Relaxed structures: Sc3Sb2Te

In Sc3Sb2Te, every Sc atom was replaced by In, La or Lu. Each began in the structure of Sc3Sb2Te, and the atoms and the lattice relaxed within its symmetry.

In3Sb2Te (P63/mmc), relaxed in PBEsol (VASP):
{"group": "P6_3/mmc", "cell": {"a": 4.247, "c": 21.596}, "sites": [["In", "2a", 0, 0, 0], ["In", "4f", "1/3", "2/3", 0.1611], ["Sb", "4f", "1/3", "2/3", 0.5804], ["Te", "2b", 0, 0, 0.25]]}

La3Sb2Te (P63/mmc), relaxed in PBEsol (VASP):
{"group": "P6_3/mmc", "cell": {"a": 4.532, "c": 22.739}, "sites": [["La", "2a", 0, 0, 0], ["La", "4f", "1/3", "2/3", 0.1596], ["Sb", "4f", "1/3", "2/3", 0.5825], ["Te", "2b", 0, 0, 0.25]]}

Lu3Sb2Te (P63/mmc), relaxed in PBEsol (VASP):
{"group": "P6_3/mmc", "cell": {"a": 4.246, "c": 20.786}, "sites": [["Lu", "2a", 0, 0, 0], ["Lu", "4f", "1/3", "2/3", 0.1599], ["Sb", "4f", "1/3", "2/3", 0.5823], ["Te", "2b", 0, 0, 0.25]]}

In3Sb2Te (P63/mmc), held on the lattice of Sc3Sb2Te, relaxed in r2SCAN (VASP):
{"group": "P6_3/mmc", "cell": {"a": 4.174, "c": 20.388}, "sites": [["In", "2a", 0, 0, 0], ["In", "4f", "1/3", "2/3", 0.16], ["Sb", "4f", "1/3", "2/3", 0.5812], ["Te", "2b", 0, 0, 0.25]]}

In3Sb2Te (P63/mmc), held on the lattice of Sc3Sb2Te, relaxed in PBEsol (VASP):
{"group": "P6_3/mmc", "cell": {"a": 4.118, "c": 20.076}, "sites": [["In", "2a", 0, 0, 0], ["In", "4f", "1/3", "2/3", 0.1606], ["Sb", "4f", "1/3", "2/3", 0.581], ["Te", "2b", 0, 0, 0.25]]}
